Relaxed structures: P63/mmc K3P(0001) on Fd-3m MgAl2O4(111)

2 cells of K3P(0001) on 2 of MgAl2O4(111), with [11-20] along [1-10]; the film is strained by +1.0% and +1.0% in the plane and +0.4% along its normal. The learned potential PET-MAD placed the film on the substrate, for up to three pairs of terminations. DFT then relaxed up to 6 Å on each side of the interface, with the rest of the substrate held and the rest of the film rigid, and the same atoms of each slab alone.

The interface (32 Al, 30 K, 16 Mg, 64 O and 10 P atoms), relaxed in r2SCAN+rVV10:
152
Lattice="-2.8502 4.9368 0 -8.5507 -4.9368 0 0 0 56" pbc="T T F"
Al -5.713 3.282 6.844
Mg -5.799 -3.348 7.223
Mg -2.748 1.707 7.297
O -4.177 -2.411 7.644
O -2.879 -0.136 7.626
O -4.407 2.514 7.632
O -7.181 -2.414 7.924
O -8.531 -0.075 7.927
O -9.865 -2.407 7.969
O -5.688 0.008 7.96
O -2.866 4.926 7.952
Al -8.509 -3.26 8.824
Al -9.927 -0.804 8.823
Al -7.168 -0.848 8.793
Al -4.369 -0.79 8.93
Al -5.72 1.55 8.932
Al -1.313 -0.759 8.957
O -2.849 -1.643 9.719
O -8.523 -1.63 9.902
O -4.382 0.762 10.002
O -7.317 -4.224 10.051
O -5.647 -1.461 10.063
O -1.308 0.702 10.058
O -6.938 0.78 10.066
O -2.896 3.453 10.058
Mg -5.743 -3.316 10.632
Mg -2.808 1.669 10.681
Al -8.542 -4.932 11.234
Al -5.72 -0.011 11.254
Mg -2.849 -1.645 11.747
Mg -8.552 -1.647 11.795
O -8.551 -3.468 12.476
O -10.129 -0.734 12.476
O -6.972 -0.734 12.476
O -4.429 -0.734 12.476
O -1.272 -0.734 12.476
O -5.7 1.469 12.476
O -5.7 -3.291 12.601
O -2.85 1.646 12.601
Al -7.126 -4.114 13.577
Al -5.7 -1.646 13.577
Al -7.126 0.823 13.577
Al -4.275 0.823 13.577
Al -1.425 0.823 13.577
Al -2.85 3.291 13.577
O -5.7 0 14.553
O 0 0 14.553
O -6.972 -2.557 14.678
O -4.429 -2.557 14.678
O -8.551 0.177 14.678
O -2.85 0.177 14.678
O -4.122 2.38 14.678
O -1.578 2.38 14.678
Mg -8.551 -1.646 15.322
Mg -2.85 -1.646 15.322
Al -5.7 -3.291 15.904
Al -2.85 1.646 15.904
Mg -5.7 0 16.486
Mg 0 0 16.486
O -6.972 -4.026 17.13
O -5.701 -1.823 17.13
O -7.279 0.911 17.13
O -4.122 0.911 17.13
O -1.578 0.911 17.13
O -2.85 3.114 17.13
O -8.551 -1.646 17.256
O -2.85 -1.646 17.256
Al -7.126 -2.468 18.231
Al -4.275 -2.468 18.231
Al -8.551 0 18.231
Al -2.85 0 18.231
Al -4.275 2.468 18.231
Al -1.425 2.468 18.231
O -5.7 -3.291 19.207
O -2.85 1.646 19.207
O -8.551 -3.114 19.332
O -9.823 -0.911 19.332
O -7.279 -0.911 19.332
O -4.122 -0.911 19.332
O -1.578 -0.911 19.332
O -5.7 1.822 19.332
Mg -11.397 0.001 20.001
Mg -5.7 -0.004 19.989
Al -2.849 -1.62 20.545
Al -8.572 -1.655 20.557
Mg -5.733 -3.301 21.124
Mg -2.83 1.668 21.153
O -8.557 -0.177 21.738
O -9.799 -2.389 21.785
O -7.266 -2.365 21.793
O -4.162 -2.359 21.767
O -2.861 -0.16 21.805
O -4.45 2.551 21.775
O -2.838 4.915 21.947
O -5.655 -0.02 21.98
Al -7.214 -0.835 22.819
Al -5.717 1.712 22.815
Al -4.237 -0.812 22.889
Al -8.561 -3.318 22.955
Al -10.011 -0.83 22.955
Al -4.236 4.115 22.965
O -2.923 -1.653 23.84
O -7.027 0.788 23.813
O -8.57 -1.595 23.851
O -7.184 -4.119 23.966
O -1.275 0.709 23.99
O -2.877 3.308 23.97
O -5.79 -1.421 24.236
O -4.491 0.784 24.207
Mg -8.474 1.648 24.592
Mg -2.761 1.549 24.68
Al -5.946 0.159 25.041
K -8.161 -2.359 26.007
K -10.792 -0.366 26.037
K -4.921 3.294 26.021
P -7.134 0.804 27.053
P -2.193 1.37 27.602
K -4.611 -0.782 27.906
K -8.234 -1.802 29.064
K -4.4 3.097 29.127
K -7.657 1.281 30.711
K -1.956 1.281 30.711
P -7.659 -2.011 32.402
K -10.508 -0.365 32.402
K -4.807 -0.365 32.402
P -4.808 2.925 32.402
K -7.657 1.281 34.093
K -1.957 1.281 34.093
K -7.657 -2.009 35.714
K -4.806 2.928 35.714
K -10.506 -0.362 37.405
K -4.806 -0.362 37.405
P -7.655 1.284 37.406
P -1.954 1.284 37.406
K -7.656 -2.009 39.096
K -4.806 2.928 39.096
K -7.657 1.281 40.718
K -1.956 1.281 40.718
P -7.659 -2.011 42.408
K -10.508 -0.365 42.409
K -4.807 -0.365 42.409
P -4.808 2.925 42.408
K -7.657 1.281 44.1
K -1.957 1.281 44.1
K -7.656 -2.007 45.698
K -4.806 2.929 45.698
K -10.51 -0.368 47.413
K -4.81 -0.368 47.413
P -7.644 1.282 47.408
P -1.944 1.282 47.408
K -7.662 -2.012 49.156
K -4.812 2.925 49.156

The strained slab of P63/mmc K3P(0001) alone (30 K and 10 P atoms), relaxed in r2SCAN+rVV10:
40
Lattice="-2.8502 4.9368 0 -8.5507 -4.9368 0 0 0 38.4" pbc="T T F"
K -7.122 -1.585 7.423
K -5.099 2.785 7.527
K -10.581 -0.291 8.756
P -7.671 1.354 9.156
P -2.062 1.326 9.309
K -4.81 -0.299 9.79
K -7.923 -2.052 10.852
K -4.617 3.127 10.913
K -7.715 1.342 12.533
K -2.014 1.342 12.533
P -7.717 -1.951 14.223
K -10.566 -0.304 14.223
K -4.865 -0.304 14.223
P -4.867 2.986 14.223
K -7.715 1.342 15.914
K -2.015 1.342 15.914
K -7.715 -1.948 17.535
K -4.864 2.989 17.535
K -10.564 -0.302 19.226
K -4.864 -0.302 19.226
P -7.713 1.345 19.227
P -2.013 1.345 19.227
K -7.714 -1.948 20.917
K -4.864 2.989 20.917
K -7.715 1.342 22.539
K -2.014 1.342 22.539
P -7.717 -1.951 24.229
K -10.566 -0.304 24.23
K -4.865 -0.304 24.23
P -4.867 2.986 24.229
K -7.715 1.342 25.921
K -2.015 1.342 25.921
K -7.714 -1.946 27.52
K -4.864 2.99 27.52
K -10.568 -0.307 29.234
K -4.868 -0.307 29.234
P -7.702 1.342 29.23
P -2.002 1.342 29.23
K -7.72 -1.951 30.977
K -4.87 2.986 30.977
